Relaxed surfaces of BaCu2As2 (I4/mmm)

Miller indices refer to the conventional cell with roughly a = 4.2 Å, c = 11.7 Å. A slab's termination, or an adsorbate's site, needn't be the most stable one. Unless it was free, the lattice is the bulk crystal's, which may come from another functional.

A (001) slab (8 As, 4 Ba and 8 Cu atoms), relaxed in r2SCAN:
20
Lattice="5.9209 0 0 0 5.9209 0 0 0 27.6734" pbc="T T F"
Ba 0 0 8.363
As 2.96 0 9.667
As 0 2.96 9.667
Cu 1.492 1.492 10.971
Cu 4.429 1.492 10.971
Cu 1.492 4.429 10.971
Cu 4.429 4.429 10.971
As 0 0 12.304
As 2.96 2.96 12.268
Ba 2.96 0 13.837
Ba 0 2.96 13.837
As 0 0 15.405
As 2.96 2.96 15.37
Cu 1.468 1.468 16.702
Cu 4.453 1.468 16.702
Cu 1.468 4.453 16.702
Cu 4.453 4.453 16.702
As 2.96 0 18.007
As 0 2.96 18.007
Ba 2.96 2.96 19.31

A (001) slab with Cl added as an adsorbate (16 As, 8 Ba, 1 Cl and 16 Cu atoms), relaxed in r2SCAN with the first 22 atoms held:
41
Lattice="5.9209 5.9209 0 -5.9209 5.9209 0 0 0 27.6734" pbc="T T F"
Ba 0 0 7.113
Ba 0 5.921 7.113
As 0 2.96 8.417
As -2.96 5.921 8.417
As 2.96 5.921 8.417
As 0 8.881 8.417
Cu -1.492 1.492 9.721
Cu 1.492 1.492 9.721
Cu -4.429 4.429 9.721
Cu -1.492 4.429 9.721
Cu 1.492 4.429 9.721
Cu 4.429 4.429 9.721
Cu -1.492 7.413 9.721
Cu 1.492 7.413 9.721
As -2.96 2.96 11.018
As 2.96 2.96 11.018
As 0 0 11.054
As 0 5.921 11.054
Ba 0 2.96 12.587
Ba -2.96 5.921 12.587
Ba 2.96 5.921 12.587
Ba 0 8.881 12.587
As -2.955 2.96 14.137
As 2.955 2.96 14.137
As 0 5.997 14.173
As 0 11.766 14.173
Cu -1.551 4.575 15.404
Cu 1.551 4.575 15.404
Cu -4.37 7.267 15.404
Cu 4.37 7.267 15.404
Cu -1.497 7.427 15.536
Cu 1.497 7.427 15.536
Cu -1.497 10.336 15.536
Cu 1.497 10.336 15.536
As 0 2.96 16.326
As -2.96 5.921 16.824
As 2.96 5.921 16.824
As 0 8.881 16.82
Ba -2.581 2.96 18.283
Ba 2.581 2.96 18.283
Cl 0 2.96 19.966

A (001) slab with Cl added as an adsorbate (16 As, 8 Ba, 1 Cl and 16 Cu atoms), relaxed in r2SCAN with the first 22 atoms held:
41
Lattice="5.9209 5.9209 0 -5.9209 5.9209 0 0 0 27.6734" pbc="T T F"
Ba 0 0 7.113
Ba 0 5.921 7.113
As 0 2.96 8.417
As -2.96 5.921 8.417
As 2.96 5.921 8.417
As 0 8.881 8.417
Cu -1.492 1.492 9.721
Cu 1.492 1.492 9.721
Cu -4.429 4.429 9.721
Cu -1.492 4.429 9.721
Cu 1.492 4.429 9.721
Cu 4.429 4.429 9.721
Cu -1.492 7.413 9.721
Cu 1.492 7.413 9.721
As -2.96 2.96 11.018
As 2.96 2.96 11.018
As 0 0 11.054
As 0 5.921 11.054
Ba 0 2.96 12.587
Ba -2.96 5.921 12.587
Ba 2.96 5.921 12.587
Ba 0 8.881 12.587
As -2.962 2.962 14.097
As 2.96 2.961 14.107
As -5.906 5.906 14.14
As -0.015 5.935 14.128
Cu -1.461 1.461 15.386
Cu -1.493 4.482 15.435
Cu 1.462 4.459 15.414
Cu -4.418 7.365 15.445
Cu 1.439 7.414 15.435
Cu -1.444 10.339 15.445
Cu -4.443 4.443 15.464
Cu -1.48 7.4 15.477
As -0.01 2.955 16.619
As 2.966 5.931 16.619
As -2.962 5.914 16.745
As 0.007 8.883 16.745
Ba -2.907 2.907 18.15
Ba 2.855 3.065 18.323
Cl 1.513 4.408 20.429

A (001) slab (16 As, 8 Ba and 16 Cu atoms), relaxed in r2SCAN with the first 22 atoms held:
40
Lattice="5.9209 5.9209 0 -5.9209 5.9209 0 0 0 27.6734" pbc="T T F"
Ba 0 0 7.113
Ba 0 5.921 7.113
As 0 2.96 8.417
As -2.96 5.921 8.417
As 2.96 5.921 8.417
As 0 8.881 8.417
Cu -1.492 1.492 9.721
Cu 1.492 1.492 9.721
Cu -4.429 4.429 9.721
Cu -1.492 4.429 9.721
Cu 1.492 4.429 9.721
Cu 4.429 4.429 9.721
Cu -1.492 7.413 9.721
Cu 1.492 7.413 9.721
As -2.96 2.96 11.018
As 2.96 2.96 11.018
As 0 0 11.054
As 0 5.921 11.054
Ba 0 2.96 12.587
Ba -2.96 5.921 12.587
Ba 2.96 5.921 12.587
Ba 0 8.881 12.587
As 0 0 14.095
As -2.961 2.96 14.093
As 2.961 2.96 14.093
As 0 5.921 14.095
Cu -1.458 1.458 15.42
Cu 1.458 1.458 15.42
Cu -4.463 4.463 15.42
Cu -1.458 4.463 15.42
Cu 1.458 4.463 15.42
Cu 4.463 4.463 15.42
Cu -1.458 7.379 15.42
Cu 1.458 7.379 15.42
As 0 2.96 16.71
As -2.96 5.921 16.711
As 2.96 5.921 16.711
As 0 8.881 16.711
Ba -2.96 2.96 18.01
Ba 2.96 2.96 18.01
